Relaxed structures from a DFT study of Se on O's site in Ga2O3 (C2/m)

They can include metastable forms and reference structures, such as a clean host or a free molecule. Learned potentials proposed many of the starting structures, and made any amorphous part.

A periodic cell (Ga68O101Se), relaxed in r2SCAN:
170
Lattice="-3.3555 -4.5596 -11.2827 -1.3864 -12.1589 5.6413 -10.8701 6.0794 -5.6413" pbc="T T T"
Ga -13.528 1.527 -15.26
O -13.059 -4.561 -13.487
O -13.08 -1.515 -13.492
O -13.071 1.517 -13.487
Ga -10.192 -3.056 -12.941
Ga -10.198 -0.019 -12.938
O -9.183 -4.575 -12.684
O -9.2 -1.537 -12.652
Ga -13.414 -6.077 -12.332
Ga -13.428 -3.031 -12.342
Ga -13.434 0 -12.33
O -11.517 -6.076 -11.653
O -5.374 -4.555 -11.674
O -11.548 -3.027 -11.657
O -11.537 -0.005 -11.641
O -7.419 -6.077 -11.071
O -13.577 -7.589 -10.927
O -13.586 -4.566 -10.927
O -7.445 -3.054 -10.922
O -13.59 -1.517 -10.924
Ga -5.516 -6.079 -10.269
Ga -5.532 -3.023 -10.261
Ga -11.687 -10.647 -10.226
Ga -11.728 -7.619 -10.237
Ga -11.731 -4.54 -10.247
Ga -11.698 -1.513 -10.245
Ga -11.702 1.518 -10.243
O -9.829 -7.658 -9.991
Ga -8.925 -6.08 -10.005
O -9.831 -4.503 -10.001
O -3.616 -6.078 -9.949
O -9.787 -1.52 -9.907
O -9.794 1.515 -9.906
Ga -8.771 -9.126 -9.597
Ga -8.779 -3.034 -9.609
Ga -8.798 -0.001 -9.621
O -12.048 -12.166 -9.067
O -12.06 -9.132 -9.07
O -5.77 -7.631 -9.117
O -12.02 -6.078 -9.085
O -5.775 -4.527 -9.121
O -12.063 -3.027 -9.08
O -5.903 -1.515 -9.083
O -12.055 0.003 -9.081
O -12.04 3.042 -9.093
Se -7.861 -6.084 -7.994
O -8.311 0.035 -7.856
O -8.316 -12.199 -7.842
O -8.335 -9.197 -7.816
O -8.337 -2.967 -7.83
Ga -5.444 -13.681 -7.305
Ga -5.453 -10.643 -7.296
Ga -11.585 -9.144 -7.303
Ga -5.47 -7.599 -7.291
Ga -11.561 -6.08 -7.309
Ga -5.466 -4.556 -7.297
Ga -11.59 -3.017 -7.31
Ga -5.444 -1.516 -7.309
Ga -11.582 0.013 -7.31
Ga -11.56 3.046 -7.326
O -4.452 -12.162 -7.015
O -10.59 -10.661 -7.003
O -4.463 -9.123 -7.005
O -10.593 -7.62 -7.012
O -4.472 -6.078 -6.995
O -10.596 -4.539 -7.016
O -4.455 -3.035 -7.015
O -10.589 -1.503 -7.013
O -10.575 1.525 -7.035
O -10.564 4.56 -7.04
Ga -8.678 -13.705 -6.677
Ga -8.673 -10.703 -6.679
Ga -2.547 -3.04 -6.699
Ga -8.669 -1.461 -6.693
Ga -8.67 1.537 -6.682
Ga -8.721 -7.737 -6.552
Ga -8.723 -4.426 -6.563
O -6.778 -13.685 -6.001
O -6.782 -10.665 -5.983
O -12.916 -9.129 -6.003
O -12.895 -6.079 -6.006
O -6.776 -1.498 -6.002
O -6.775 1.526 -5.995
O -6.741 -7.678 -5.896
O -6.739 -4.485 -5.905
O -8.841 -12.175 -5.277
O -2.717 -4.558 -5.287
O -2.694 -1.513 -5.311
O -8.832 0.007 -5.293
O -8.832 3.036 -5.279
O -8.85 -9.161 -5.235
O -8.834 -6.081 -5.22
O -8.85 -3.004 -5.249
Ga -6.941 -12.157 -4.589
Ga -13.071 -7.6 -4.609
Ga -6.918 -3.032 -4.572
Ga -6.936 0.01 -4.612
Ga -6.949 3.037 -4.582
Ga -6.917 -9.127 -4.55
Ga -6.952 -6.079 -4.539
O -5.006 -15.181 -4.296
O -5.031 -12.155 -4.261
O -11.164 -7.604 -4.27
O -11.161 -4.563 -4.266
O -11.169 -1.52 -4.259
O -5.031 0.009 -4.278
O -11.137 1.498 -4.295
O -5.016 -9.128 -4.223
O -5.041 -6.081 -4.234
O -5.018 -3.025 -4.244
Ga -4.037 -13.669 -3.976
Ga -4.033 -10.645 -3.964
Ga -4.038 -7.597 -3.964
Ga -4.047 -4.56 -3.983
Ga -10.193 -3.038 -3.951
Ga -4.026 -1.506 -4.018
Ga -10.158 -0.012 -3.979
Ga -10.179 3.03 -3.982
Ga -10.199 -9.13 -3.944
Ga -10.18 -6.085 -3.943
O -7.315 -1.508 -3.459
O -7.291 -10.644 -3.421
O -7.304 -7.606 -3.39
O -7.301 -4.545 -3.396
O -7.302 1.513 -3.434
O -3.518 -1.515 -2.271
O -3.558 -13.678 -2.212
O -3.552 -10.64 -2.197
O -9.697 -9.111 -2.19
O -3.571 -7.594 -2.189
O -9.704 -6.084 -2.183
O -3.567 -4.57 -2.211
O -9.698 -3.039 -2.194
O -3.566 1.522 -2.22
Ga -6.822 -10.64 -1.65
Ga -6.85 -1.518 -1.701
Ga -6.822 -7.596 -1.629
Ga -6.822 -4.548 -1.63
O -5.826 -12.159 -1.378
O -5.829 -9.121 -1.358
O -11.955 -4.556 -1.391
O -5.824 -3.017 -1.388
O -5.834 -6.072 -1.347
Ga -3.915 -12.16 -1.054
Ga -3.888 -3.033 -1.109
Ga -3.89 -0.009 -1.109
Ga -3.923 -9.117 -1.042
Ga -10.052 -7.596 -1.024
Ga -3.93 -6.074 -1.03
Ga -10.054 -4.565 -1.04
O -2.039 -9.112 -0.351
O -2.039 -6.076 -0.356
O -8.18 -4.571 -0.354
O -2.021 -3.041 -0.389
O -8.163 -7.601 -0.336
O -4.087 -10.639 0.355
O -4.094 -7.598 0.37
O -10.218 -6.08 0.365
O -4.087 -4.546 0.369
Ga -2.2 -10.639 1.04
Ga -2.181 -4.579 1.029
Ga -2.209 -7.601 1.058
O -6.426 -9.119 1.379
O -6.424 -6.082 1.392
Ga -5.426 -10.632 1.651
Ga -5.432 -7.602 1.671
O -2.546 -12.159 2.189
O -2.553 -9.125 2.206
O -2.556 -6.085 2.21
Ga -2.069 -12.159 3.958
